Relaxed structures from a DFT study of rutile TiO2 with 1 Zr for Ti in 8 formula units; (110) film clamped to the lattice of SnO2

They can include metastable forms, forms that only their symmetry keeps from distorting, and reference structures, such as a clean host or a free molecule. Many lattices were held, and may come from another functional. Learned potentials proposed many of the starting structures, and made any amorphous part.

A crystal, started in the rutile structure (Ti7ZrO16), loosely relaxed in PBEsol while clamped as a (110) film:
{"group": "Cm", "cell": {"a": 14.529, "b": 6.28, "c": 6.791, "beta": 117.85}, "sites": [["O", "2a", 0.1164, 0.5, 0.8128], ["O", "2a", 0.1194, 0, 0.3202], ["O", "2a", 0.1224, 0, 0.9318], ["O", "2a", 0.1305, 0.5, 0.4384], ["O", "2a", 0.3557, 0, 0.5692], ["O", "2a", 0.361, 0.5, 0.6559], ["O", "2a", 0.3796, 0, 0.211], ["O", "2a", 0.3799, 0.5, 0.0605], ["O", "4b", 0.0074, 0.1976, 0.5149], ["O", "4b", 0.2386, 0.3003, 0.2247], ["O", "4b", 0.2496, 0.1949, 0.7666], ["O", "4b", 0.4954, 0.1939, 0.9913], ["Ti", "2a", 0.017, 0, 0.0486], ["Ti", "2a", 0.0211, 0.5, 0.4871], ["Ti", "2a", 0.1175, 0.5, 0.0776], ["Ti", "2a", 0.1269, 0, 0.6663], ["Ti", "2a", 0.2634, 0, 0.2567], ["Ti", "2a", 0.266, 0.5, 0.7479], ["Ti", "2a", 0.3714, 0, 0.8489], ["Zr", "2a", 0.3737, 0.5, 0.3598]]}

A crystal, started in the rutile structure (16 O, 7 Ti and 1 Zr atoms), relaxed in PBEsol while clamped as a (110) film:
24
Lattice="4.4391 4.4356 0 4.8019 -4.8019 0.0009 -4.6211 0.1837 -6.4234" pbc="T T T"
O -1.383 -1.287 -6.364
O 1.299 1.387 -6.359
Ti -0.055 4.531 -6.262
Ti -0.207 0.203 -6.167
O 0.915 -0.911 -4.989
O 3.644 0.794 -5.049
Ti 2.164 -2.183 -4.917
Ti 2.376 2.034 -4.838
O 0.711 3.735 -4.821
O -0.941 0.944 -4.73
O 1.407 -3.172 -3.375
O 3.185 -1.402 -3.37
O 1.439 1.274 -3.26
O 3.18 3.005 -3.234
Ti 4.776 -0.336 -3.122
Ti -0.099 0.142 -3.023
O 5.646 -1.194 -1.882
O 3.811 -3.788 -1.764
Zr 2.322 -2.303 -1.663
Ti 2.411 2.138 -1.658
O 0.841 -0.826 -1.568
O 3.711 0.749 -1.552
O 1.365 1.365 -0.052
O 3.08 3.084 -0.081

A crystal, started in the rutile structure (Ti7ZrO16), relaxed in r2SCAN+rVV10 while clamped as a (110) film:
{"group": "Cm", "cell": {"a": 14.474, "b": 6.295, "c": 6.752, "beta": 117.8}, "sites": [["O", "2a", 0.1113, 0, 0.3117], ["O", "2a", 0.1165, 0.5, 0.4259], ["O", "2a", 0.125, 0, 0.9368], ["O", "2a", 0.1314, 0.5, 0.8281], ["O", "2a", 0.3575, 0, 0.1487], ["O", "2a", 0.3656, 0.5, 0.0677], ["O", "2a", 0.3789, 0.5, 0.7015], ["O", "2a", 0.3805, 0, 0.5728], ["O", "4b", 0.0066, 0.1987, 0.5122], ["O", "4b", 0.2389, 0.3, 0.2575], ["O", "4b", 0.2491, 0.1954, 0.7328], ["O", "4b", 0.4962, 0.1938, 0.9975], ["Ti", "2a", 0.0122, 0, 0.9902], ["Ti", "2a", 0.0194, 0.5, 0.5591], ["Ti", "2a", 0.1188, 0.5, 0.1628], ["Ti", "2a", 0.1254, 0, 0.59], ["Ti", "2a", 0.257, 0, 0.2246], ["Ti", "2a", 0.2643, 0.5, 0.7848], ["Ti", "2a", 0.3727, 0, 0.8474], ["Zr", "2a", 0.3723, 0.5, 0.3851]]}

A crystal, started in the rutile structure (Ti7ZrO16), relaxed in LDA while clamped as a (110) film:
{"group": "Cm", "cell": {"a": 14.423, "b": 6.22, "c": 6.711, "beta": 117.72}, "sites": [["O", "2a", 0.1062, 0, 0.9056], ["O", "2a", 0.1107, 0.5, 0.8016], ["O", "2a", 0.1231, 0, 0.3124], ["O", "2a", 0.1298, 0.5, 0.4302], ["O", "2a", 0.3515, 0, 0.5683], ["O", "2a", 0.3619, 0.5, 0.6562], ["O", "2a", 0.3755, 0.5, 0.0509], ["O", "2a", 0.376, 0, 0.188], ["O", "4b", 0.0033, 0.1985, 0.4953], ["O", "4b", 0.2351, 0.3001, 0.2148], ["O", "4b", 0.2447, 0.1958, 0.7633], ["O", "4b", 0.4921, 0.1934, 0.9939], ["Ti", "2a", 0.0114, 0, 0.0335], ["Ti", "2a", 0.0184, 0.5, 0.4765], ["Ti", "2a", 0.117, 0.5, 0.0744], ["Ti", "2a", 0.1236, 0, 0.6567], ["Ti", "2a", 0.2558, 0, 0.2866], ["Ti", "2a", 0.2627, 0.5, 0.7416], ["Ti", "2a", 0.3709, 0, 0.8965], ["Zr", "2a", 0.3703, 0.5, 0.355]]}
